Relaxed structures from a DFT study of these cases:
- MoO2Br2 adsorbed on a full inhibitor layer of bis(dimethylamino)dimethylsilane (bound by SiMe2(NMe2)2 + H* → SiC4H12N* + C2H7N; 2.1 per nm²) on amorphous SiO2 with 4.1 OH per nm²
- the reaction O-H* + MoO2Br2 → O-MoO2Br* + HBr at a full inhibitor layer of bis(dimethylamino)dimethylsilane (bound by SiMe2(NMe2)2 + H* → SiC4H12N* + C2H7N; 2.1 per nm²) on amorphous SiO2 with 4.1 OH per nm²
- the reaction O-[C4H12NSi]* + MoO2Br2 → O-MoOBr2(O[C4H12NSi])* at a full inhibitor layer of bis(dimethylamino)dimethylsilane (bound by SiMe2(NMe2)2 + H* → SiC4H12N* + C2H7N; 2.1 per nm²) on amorphous SiO2 with 4.1 OH per nm²
- MoO2Br2 adsorbed on a full inhibitor layer of bis(dimethylamino)dimethylsilane (bound by SiMe2(NMe2)2 + H* → SiC4H12N* + C2H7N; 2.1 per nm²), less one molecule per cell, on amorphous SiO2 with 4.1 OH per nm²
- the reaction O-H* + MoO2Br2 → O-MoO2Br* + HBr at a full inhibitor layer of bis(dimethylamino)dimethylsilane (bound by SiMe2(NMe2)2 + H* → SiC4H12N* + C2H7N; 2.1 per nm²), less one molecule per cell, on amorphous SiO2 with 4.1 OH per nm²
- the reaction O-[C4H12NSi]* + MoO2Br2 → O-MoOBr2(O[C4H12NSi])* at a full inhibitor layer of bis(dimethylamino)dimethylsilane (bound by SiMe2(NMe2)2 + H* → SiC4H12N* + C2H7N; 2.1 per nm²), less one molecule per cell, on amorphous SiO2 with 4.1 OH per nm²

They can include metastable forms and reference structures, such as a clean host or a free molecule. Learned potentials proposed many of the starting structures, and made any amorphous part.

A slab (Br2C8H34MoN2O62Si31), relaxed in r2SCAN+rVV10 with the first 34 atoms held:
140
Lattice="12.0481 0 0 -0.1842 12.0409 0 0 0 27.5" pbc="T T F"
H 6.495 8.504 6
H 1.397 2.37 6.221
H 5.891 4.253 6.189
H 11.44 11.547 6.235
O 0.269 11.591 6.618
O 0.771 2.226 6.933
O 8.161 3.645 7.092
H 10.633 4.226 7.212
Si 6.606 3.958 7.436
Si 6.571 8.685 7.449
Si 0.771 0.764 7.654
O 7.192 10.182 7.743
H 2.94 4.14 7.884
Si 9.444 3.98 8.027
O 5.941 2.668 8.148
O 7.549 7.546 8.092
O 5.076 8.57 8.086
O 2.237 0.405 8.21
O 6.488 5.182 8.481
O 9.145 0.083 8.704
O 11.695 0.874 8.784
O 9.067 5.368 8.81
O 3.884 10.753 8.875
O 9.703 2.679 8.951
Si 7.654 6.183 8.968
Si 7.948 10.878 9
Si 3.326 0.06 9.347
Si 10.2 1.178 9.301
Si 4.285 9.267 9.312
O 8.806 9.659 9.647
O 2.968 8.441 9.835
O 6.863 11.426 10.101
O 5.329 9.28 10.562
O 2.308 11.819 10.685
Si 3.005 4.295 9.334
O 2.997 5.89 9.48
O 4.471 1.164 9.661
Si 5.363 2.517 9.668
O 4.377 3.746 9.988
O 1.796 3.594 10.16
O 7.301 6.467 10.514
Si 2.851 7.027 10.586
O 6.527 2.632 10.805
O 10.363 1.106 10.899
Si 9.194 9.474 11.213
O 1.422 6.801 11.324
O 10.684 10.001 11.46
O 11.735 3.283 11.592
O 4.139 7.04 11.587
Si 1.304 3.313 11.681
O 9.01 7.964 11.732
Si 7.106 11.493 11.708
O 9.044 3.172 11.792
Si 10.457 2.357 11.935
Si 4.98 8.405 11.92
O 7.985 0.859 11.996
Si 7.611 2.425 11.999
Si 7.67 7.076 11.957
Si 2.011 0.292 12.135
O 8.168 10.351 12.109
O 1.97 1.923 12.224
O 0.326 11.812 12.337
O 6.412 7.958 12.523
O 1.731 4.569 12.655
Si 1.197 6.109 12.779
Si 11.462 10.563 12.755
O 5.877 11.359 12.754
O 4 9.262 12.876
O 7.987 5.927 13.023
O 0.337 9.32 13.221
O 2.753 11.623 13.262
O 10.741 1.763 13.398
O 11.741 6.108 13.389
O 7.083 2.699 13.508
H 4.791 5.964 13.849
O 1.969 7.151 13.782
O 10.413 11.145 13.866
Si 3.37 10.292 13.961
H 5.09 4.272 14.234
Si 1.168 8.482 14.332
Si 10.308 0.618 14.441
H 7.907 10.212 14.381
Si 5.948 11.295 14.413
Si 8.544 5.765 14.537
O 8.737 0.844 14.727
O 9.251 4.325 14.694
C 4.754 5.225 14.652
O 9.701 6.882 14.83
Si 7.425 1.8 14.852
H 3.706 5.122 14.939
Si 11.275 6.555 14.906
O 2.28 9.508 14.883
O 7.105 10.286 14.908
O 6.209 0.75 15.014
O 4.545 10.725 14.958
H 1.914 3.674 15.284
H 8.831 3.756 15.37
O 0.056 7.901 15.356
O 7.363 6.009 15.594
O 11.212 0.894 15.746
H 0.616 2.58 15.768
O 11.61 5.42 15.985
O 7.627 2.752 16.125
C 1.368 3.273 16.145
Si 5.814 5.766 16.067
H 5.164 8.128 16.142
H 11.252 0.343 16.529
H 4.315 3.293 16.481
H 6.917 3.432 16.494
H 2.064 2.711 16.765
H 2.439 6.215 16.763
C 5.275 7.335 16.886
Si 0.595 4.689 17.027
H 10.508 2.818 17.117
N 5.953 4.408 17.192
H 9.715 4.395 17.318
C 4.782 3.555 17.429
H 4.329 7.241 17.42
C 1.781 5.988 17.607
H 6.033 7.672 17.596
C 10.277 3.611 17.827
H 5.101 2.628 17.915
H 1.267 6.916 17.866
H 4.037 4.032 18.074
O 0.279 1.503 18.333
H 7.507 5.355 18.255
N 11.532 4.174 18.39
C 6.647 4.712 18.45
H 2.396 5.673 18.448
H 10.861 6.191 18.491
H 9.668 3.203 18.634
H 7.007 3.786 18.907
H 5.988 5.215 19.166
C 11.19 5.394 19.166
O 1.918 3.494 19.402
Mo 0.569 2.499 19.665
H 0.006 5.735 19.734
H 10.381 5.17 19.858
Br 1.526 0.896 21.249
Br 10.751 2.939 21.244

A slab (C8H34N2O60Si31), relaxed in r2SCAN+rVV10 with the first 34 atoms held:
135
Lattice="12.0481 0 0 -0.1842 12.0409 0 0 0 27.5" pbc="T T F"
H 6.495 8.504 6
H 1.397 2.37 6.221
H 5.891 4.253 6.189
H 11.44 11.547 6.235
O 0.269 11.591 6.618
O 0.771 2.226 6.933
O 8.161 3.645 7.092
H 10.633 4.226 7.212
Si 6.606 3.958 7.436
Si 6.571 8.685 7.449
Si 0.771 0.764 7.654
O 7.192 10.182 7.743
H 2.94 4.14 7.884
Si 9.444 3.98 8.027
O 5.941 2.668 8.148
O 7.549 7.546 8.092
O 5.076 8.57 8.086
O 2.237 0.405 8.21
O 6.488 5.182 8.481
O 9.145 0.083 8.704
O 11.695 0.874 8.784
O 9.067 5.368 8.81
O 3.884 10.753 8.875
O 9.703 2.679 8.951
Si 7.654 6.183 8.968
Si 7.948 10.878 9
Si 3.326 0.06 9.347
Si 10.2 1.178 9.301
Si 4.285 9.267 9.312
O 8.806 9.659 9.647
O 2.968 8.441 9.835
O 6.863 11.426 10.101
O 5.329 9.28 10.562
O 2.308 11.819 10.685
Si 3.008 4.296 9.334
O 3.015 5.892 9.469
O 4.473 1.162 9.661
Si 5.364 2.515 9.667
O 4.376 3.741 9.99
O 1.795 3.608 10.166
O 7.303 6.467 10.515
Si 2.858 7.023 10.579
O 6.532 2.631 10.8
O 10.355 1.103 10.901
Si 9.192 9.471 11.212
O 1.427 6.795 11.304
O 10.681 10.003 11.446
O 11.732 3.271 11.591
O 4.145 7.036 11.582
Si 1.299 3.318 11.685
O 9.009 7.964 11.736
Si 7.102 11.491 11.707
O 9.043 3.165 11.809
Si 10.456 2.349 11.945
Si 4.982 8.402 11.919
O 7.975 0.858 12.007
Si 7.605 2.426 12.003
Si 7.672 7.069 11.96
Si 2.009 0.297 12.132
O 8.166 10.349 12.109
O 1.976 1.929 12.223
O 0.318 11.83 12.328
O 6.413 7.954 12.525
O 1.705 4.575 12.663
Si 11.461 10.572 12.736
O 5.868 11.348 12.745
Si 1.176 6.119 12.762
O 3.998 9.256 12.875
O 7.988 5.914 13.02
O 0.351 9.341 13.198
O 11.705 6.167 13.325
O 2.745 11.619 13.259
O 10.75 1.761 13.414
O 7.06 2.709 13.505
H 4.763 5.935 13.803
O 1.952 7.154 13.771
O 10.403 11.144 13.847
Si 3.364 10.287 13.957
H 5.046 4.252 14.234
Si 1.157 8.486 14.316
H 7.867 10.162 14.317
Si 10.289 0.609 14.438
Si 5.941 11.293 14.403
Si 8.529 5.755 14.544
C 4.717 5.218 14.625
O 8.728 0.881 14.723
O 9.221 4.308 14.715
Si 7.402 1.814 14.849
O 9.684 6.872 14.832
H 3.666 5.133 14.911
Si 11.266 6.561 14.87
O 2.271 9.508 14.881
O 7.113 10.301 14.899
O 6.196 0.748 15
O 4.539 10.723 14.954
O 0.024 7.926 15.326
H 8.856 3.777 15.446
H 1.957 3.52 15.631
O 7.33 6.011 15.579
O 11.148 0.775 15.805
O 11.674 5.399 15.873
H 0.559 2.542 16.05
Si 5.774 5.785 16.032
O 7.571 2.743 16.144
H 5.158 8.158 16.056
H 11.193 12.013 16.276
C 1.291 3.243 16.454
H 4.253 3.324 16.487
H 6.871 3.424 16.484
C 5.232 7.373 16.814
H 2.398 6.21 16.905
Si 0.464 4.752 17.14
H 1.878 2.717 17.209
N 5.886 4.451 17.187
H 10.628 2.73 17.331
H 4.266 7.3 17.315
C 4.709 3.617 17.431
H 5.972 7.709 17.544
C 1.675 6.045 17.708
H 9.441 3.954 17.806
H 1.188 7.003 17.9
H 5.011 2.705 17.956
H 3.953 4.127 18.04
C 10.352 3.426 18.124
H 7.446 5.404 18.234
N 11.436 4.349 18.414
C 6.588 4.761 18.436
H 2.227 5.754 18.604
H 6.957 3.838 18.894
H 10.096 2.837 19.013
H 5.935 5.267 19.157
H 10.218 5.93 19.152
C 11.071 5.297 19.445
H 11.907 5.951 19.691
H 10.783 4.765 20.36

A slab (Br2C8H34MoN2O62Si31), relaxed in r2SCAN+rVV10 with the first 34 atoms held:
140
Lattice="12.0481 0 0 -0.1842 12.0409 0 0 0 27.5" pbc="T T F"
H 6.495 8.504 6
H 1.397 2.37 6.221
H 5.891 4.253 6.189
H 11.44 11.547 6.235
O 0.269 11.591 6.618
O 0.771 2.226 6.933
O 8.161 3.645 7.092
H 10.633 4.226 7.212
Si 6.606 3.958 7.436
Si 6.571 8.685 7.449
Si 0.771 0.764 7.654
O 7.192 10.182 7.743
H 2.94 4.14 7.884
Si 9.444 3.98 8.027
O 5.941 2.668 8.148
O 7.549 7.546 8.092
O 5.076 8.57 8.086
O 2.237 0.405 8.21
O 6.488 5.182 8.481
O 9.145 0.083 8.704
O 11.695 0.874 8.784
O 9.067 5.368 8.81
O 3.884 10.753 8.875
O 9.703 2.679 8.951
Si 7.654 6.183 8.968
Si 7.948 10.878 9
Si 3.326 0.06 9.347
Si 10.2 1.178 9.301
Si 4.285 9.267 9.312
O 8.806 9.659 9.647
O 2.968 8.441 9.835
O 6.863 11.426 10.101
O 5.329 9.28 10.562
O 2.308 11.819 10.685
Si 3.011 4.301 9.333
O 3.011 5.896 9.473
O 4.47 1.165 9.659
Si 5.362 2.516 9.666
O 4.38 3.748 9.988
O 1.802 3.612 10.167
O 7.294 6.481 10.504
Si 2.853 7.026 10.584
O 6.527 2.628 10.801
O 10.336 1.088 10.902
Si 9.184 9.483 11.219
O 1.415 6.798 11.306
O 10.665 10.023 11.475
O 11.733 3.264 11.561
O 4.134 7.038 11.593
O 9.045 3.167 11.745
Si 1.299 3.316 11.68
O 9.003 7.973 11.746
Si 7.085 11.501 11.706
Si 10.451 2.352 11.923
Si 4.984 8.4 11.926
Si 7.605 2.457 12.003
Si 7.677 7.06 11.951
Si 2.002 0.296 12.132
O 7.924 0.874 12.085
O 8.154 10.363 12.106
O 1.981 1.932 12.221
O 0.302 11.857 12.327
O 6.413 7.925 12.534
O 1.684 4.578 12.669
O 5.824 11.312 12.698
Si 1.159 6.124 12.763
Si 11.416 10.632 12.768
O 8.027 5.854 12.947
O 4.008 9.243 12.9
O 11.688 6.139 13.346
O 0.296 9.4 13.263
O 2.728 11.601 13.254
O 10.729 1.802 13.402
O 7.12 2.858 13.501
O 1.909 7.178 13.769
O 10.342 11.237 13.841
Si 3.367 10.288 13.969
H 4.611 5.175 14.081
Si 1.125 8.516 14.334
H 7.908 10.294 14.312
Si 8.57 5.61 14.449
Si 5.931 11.347 14.355
Si 10.284 0.692 14.489
O 9.333 4.178 14.541
O 6.188 0.844 14.815
Si 7.381 1.94 14.844
O 8.753 1.068 14.866
Si 11.235 6.563 14.873
O 9.637 6.783 14.853
O 2.277 9.497 14.892
O 7.132 10.402 14.871
O 4.546 10.767 14.945
H 4.842 3.678 14.99
C 4.626 4.741 15.087
H 10.065 4.133 15.17
O -0.017 7.915 15.327
H 5.334 7.902 15.308
O 7.334 5.698 15.448
H 1.769 3.513 15.474
H 3.621 4.846 15.499
O 11.227 0.735 15.793
O 11.57 5.375 15.918
Si 5.851 5.682 16.091
O 7.209 2.82 16.19
C 5.352 7.453 16.306
H 2.406 6.645 16.417
C 1.486 3.43 16.527
H 10.916 1.222 16.569
H 0.812 2.574 16.607
H 4.368 7.603 16.75
H 6.082 8.029 16.879
H 2.39 3.192 17.088
Si 0.65 4.982 17.077
C 1.786 6.443 17.292
H 1.206 7.344 17.5
O 4.533 2.538 17.746
N 6.123 4.913 17.719
H 8.24 4.984 17.725
Mo 6.217 2.576 17.841
Br 6.839 0.159 17.965
H 2.445 6.28 18.146
H 4.076 4.967 18.226
H 10.374 6.175 18.151
H 7.462 6.502 18.223
C 7.407 5.411 18.281
H 8.991 1.259 18.446
Br 9.976 2.32 18.427
N 11.828 4.71 18.544
C 5.026 5.3 18.641
H 5.007 6.383 18.784
C 10.894 5.726 19
H 1.226 3.375 19.293
H 7.479 5.101 19.322
O 6.684 2.943 19.428
H 5.175 4.814 19.605
H 11.389 6.531 19.564
C 0.534 4.139 19.652
H 10.141 5.275 19.656
H 1.111 4.901 20.2
H 11.906 3.663 20.368

A slab (BrC8H33MoN2O62Si31), relaxed in r2SCAN+rVV10 with the first 34 atoms held:
138
Lattice="12.0481 0 0 -0.1842 12.0409 0 0 0 27.5" pbc="T T F"
H 6.495 8.504 6
H 1.397 2.37 6.221
H 5.891 4.253 6.189
H 11.44 11.547 6.235
O 0.269 11.591 6.618
O 0.771 2.226 6.933
O 8.161 3.645 7.092
H 10.633 4.226 7.212
Si 6.606 3.958 7.436
Si 6.571 8.685 7.449
Si 0.771 0.764 7.654
O 7.192 10.182 7.743
H 2.94 4.14 7.884
Si 9.444 3.98 8.027
O 5.941 2.668 8.148
O 7.549 7.546 8.092
O 5.076 8.57 8.086
O 2.237 0.405 8.21
O 6.488 5.182 8.481
O 9.145 0.083 8.704
O 11.695 0.874 8.784
O 9.067 5.368 8.81
O 3.884 10.753 8.875
O 9.703 2.679 8.951
Si 7.654 6.183 8.968
Si 7.948 10.878 9
Si 3.326 0.06 9.347
Si 10.2 1.178 9.301
Si 4.285 9.267 9.312
O 8.806 9.659 9.647
O 2.968 8.441 9.835
O 6.863 11.426 10.101
O 5.329 9.28 10.562
O 2.308 11.819 10.685
Si 3.008 4.284 9.326
O 3.01 5.881 9.461
O 4.471 1.162 9.657
Si 5.361 2.513 9.663
O 4.375 3.74 9.991
O 1.793 3.565 10.127
O 7.296 6.47 10.507
Si 2.856 7.019 10.561
O 6.529 2.625 10.789
O 10.339 1.09 10.905
O 1.398 6.804 11.244
Si 9.18 9.489 11.225
O 10.658 10.016 11.536
Si 1.292 3.293 11.646
O 11.724 3.27 11.556
O 4.131 7.027 11.577
O 9.002 7.975 11.734
Si 7.078 11.505 11.709
O 9.032 3.172 11.751
Si 10.438 2.358 11.922
Si 7.683 7.061 11.949
Si 4.985 8.386 11.919
Si 7.591 2.459 12.004
Si 1.989 0.264 12.141
O 7.92 0.878 12.088
O 8.142 10.364 12.103
O 1.942 1.903 12.21
O 0.31 11.783 12.395
O 6.411 7.912 12.53
O 1.722 4.578 12.585
Si 1.175 6.117 12.695
O 5.817 11.325 12.702
O 4.014 9.226 12.899
Si 11.368 10.61 12.863
O 8.071 5.878 12.957
O 11.714 6.1 13.295
O 2.734 11.579 13.256
O 10.71 1.838 13.415
O 7.064 2.868 13.484
O 0.144 9.344 13.462
O 1.93 7.176 13.688
O 10.279 11.276 13.886
Si 3.368 10.261 13.97
H 4.168 5.502 14.442
Si 1.126 8.439 14.38
H 7.955 10.425 14.41
Si 5.916 11.369 14.361
Si 10.252 0.744 14.525
Si 8.56 5.626 14.475
O 9.174 4.128 14.618
O 6.152 0.868 14.815
Si 7.33 1.983 14.85
H 2.198 3.658 14.768
H 4.977 3.972 14.82
O 8.713 1.13 14.875
Si 11.324 6.384 14.868
O 9.74 6.674 14.91
O 2.279 9.454 14.883
O 7.122 10.438 14.892
O 4.542 10.756 14.945
H 1.064 2.321 14.973
H 10.07 4.07 14.97
C 4.589 4.896 15.25
O 7.311 5.866 15.429
O 0.136 7.66 15.428
H 5.337 8.09 15.356
C 1.673 3.055 15.506
O 11.622 5.033 15.714
O 11.186 0.798 15.821
H 3.777 4.632 15.929
H 2.429 2.513 16.08
O 7.113 2.886 16.181
Si 5.863 5.873 16.15
C 5.322 7.632 16.349
H 11.273 1.642 16.352
Si 0.591 4.072 16.606
H 4.305 7.726 16.736
H 5.986 8.235 16.971
H 9.75 3.89 17.188
H 2.109 5.911 17.25
N 11.6 2.934 17.442
H 8.313 5.258 17.64
N 6.203 5.137 17.767
C 1.5 5.177 17.785
Mo 6.197 2.733 17.88
O 4.509 2.874 17.94
Br 6.556 0.303 17.997
H 1.226 1.778 18.023
C 10.306 3.366 17.964
H 9.719 2.49 18.26
C 7.51 5.624 18.272
H 7.54 6.719 18.276
C 0.263 2.099 18.421
H 2.157 4.587 18.427
H 4.177 5.332 18.357
H 0.805 5.731 18.42
H 11.723 1.203 18.634
C 5.167 5.565 18.74
H 10.397 4.019 18.842
H 5.241 6.64 18.925
H 7.656 5.26 19.288
H 0.437 2.631 19.365
O 6.881 3.113 19.382
H 5.312 5.033 19.681

A slab (C8H34N2O60Si31), relaxed in r2SCAN+rVV10 with the first 34 atoms held:
135
Lattice="12.0481 0 0 -0.1842 12.0409 0 0 0 27.5" pbc="T T F"
H 6.495 8.504 6
H 1.397 2.37 6.221
H 5.891 4.253 6.189
H 11.44 11.547 6.235
O 0.269 11.591 6.618
O 0.771 2.226 6.933
O 8.161 3.645 7.092
H 10.633 4.226 7.212
Si 6.606 3.958 7.436
Si 6.571 8.685 7.449
Si 0.771 0.764 7.654
O 7.192 10.182 7.743
H 2.94 4.14 7.884
Si 9.444 3.98 8.027
O 5.941 2.668 8.148
O 7.549 7.546 8.092
O 5.076 8.57 8.086
O 2.237 0.405 8.21
O 6.488 5.182 8.481
O 9.145 0.083 8.704
O 11.695 0.874 8.784
O 9.067 5.368 8.81
O 3.884 10.753 8.875
O 9.703 2.679 8.951
Si 7.654 6.183 8.968
Si 7.948 10.878 9
Si 3.326 0.06 9.347
Si 10.2 1.178 9.301
Si 4.285 9.267 9.312
O 8.806 9.659 9.647
O 2.968 8.441 9.835
O 6.863 11.426 10.101
O 5.329 9.28 10.562
O 2.308 11.819 10.685
Si 3.011 4.294 9.332
O 3.018 5.891 9.465
O 4.471 1.163 9.658
Si 5.365 2.513 9.669
O 4.379 3.742 9.99
O 1.797 3.606 10.16
O 7.298 6.47 10.511
Si 2.859 7.022 10.573
O 6.523 2.62 10.812
O 10.344 1.093 10.902
Si 9.181 9.472 11.217
O 1.421 6.8 11.288
O 10.666 10.007 11.47
O 11.723 3.27 11.562
O 4.141 7.037 11.58
Si 1.289 3.315 11.674
O 9.001 7.963 11.744
Si 7.089 11.495 11.708
O 9.033 3.163 11.77
Si 10.444 2.354 11.928
Si 4.98 8.402 11.922
Si 7.599 2.433 12.019
Si 7.669 7.06 11.96
Si 1.997 0.294 12.13
O 7.953 0.858 12.051
O 8.152 10.349 12.109
O 1.963 1.927 12.218
O 0.305 11.83 12.326
O 6.409 7.939 12.53
O 1.68 4.577 12.652
Si 1.162 6.124 12.741
O 5.838 11.332 12.718
Si 11.433 10.593 12.76
O 3.994 9.249 12.882
O 7.994 5.885 12.997
O 11.684 6.181 13.294
O 0.306 9.358 13.252
O 2.722 11.608 13.261
O 10.741 1.789 13.404
O 7.093 2.77 13.52
H 4.923 5.69 13.507
O 1.931 7.158 13.755
O 10.379 11.186 13.863
Si 3.361 10.284 13.961
H 5.027 4.055 14.15
Si 1.144 8.484 14.327
H 7.865 10.202 14.294
C 4.756 5.083 14.399
Si 5.933 11.322 14.377
Si 10.29 0.658 14.46
O 9.295 4.223 14.537
Si 8.55 5.665 14.505
H 3.683 5.117 14.606
O 8.751 0.965 14.801
Si 11.264 6.539 14.845
O 6.206 0.784 14.926
Si 7.404 1.882 14.885
O 9.672 6.802 14.875
O 2.27 9.495 14.886
O 7.108 10.332 14.874
O 4.534 10.749 14.945
H 10.019 4.131 15.167
O 0.023 7.882 15.341
O 7.337 5.828 15.535
H 5.437 8.154 15.564
O 11.207 0.83 15.788
O 11.679 5.3 15.787
Si 5.721 5.736 15.834
H 11.509 0.035 16.229
O 7.43 2.736 16.226
H 4.042 3.412 16.343
C 5.191 7.434 16.35
H 6.743 3.422 16.485
H 4.118 7.5 16.539
H 1.679 3.263 16.641
H 0.113 2.547 16.963
N 5.638 4.543 17.115
H 2.187 6.258 17.057
C 0.83 3.283 17.327
C 4.443 3.728 17.306
H 5.715 7.764 17.25
Si 0.119 4.988 17.362
H 9.114 3.926 17.794
C 1.391 6.268 17.806
H 9.324 6.477 17.83
H 0.995 7.283 17.838
H 4.698 2.826 17.87
H 3.658 4.261 17.857
H 7.118 5.54 18.229
H 1.184 2.97 18.312
C 6.241 4.913 18.394
N 10.814 5.068 18.409
H 10.45 2.995 18.483
H 10.815 7.172 18.483
C 9.908 3.937 18.554
C 10.122 6.335 18.575
H 1.84 6.046 18.777
H 6.567 4.015 18.928
H 5.535 5.458 19.035
H 9.426 3.972 19.538
H 9.663 6.391 19.569
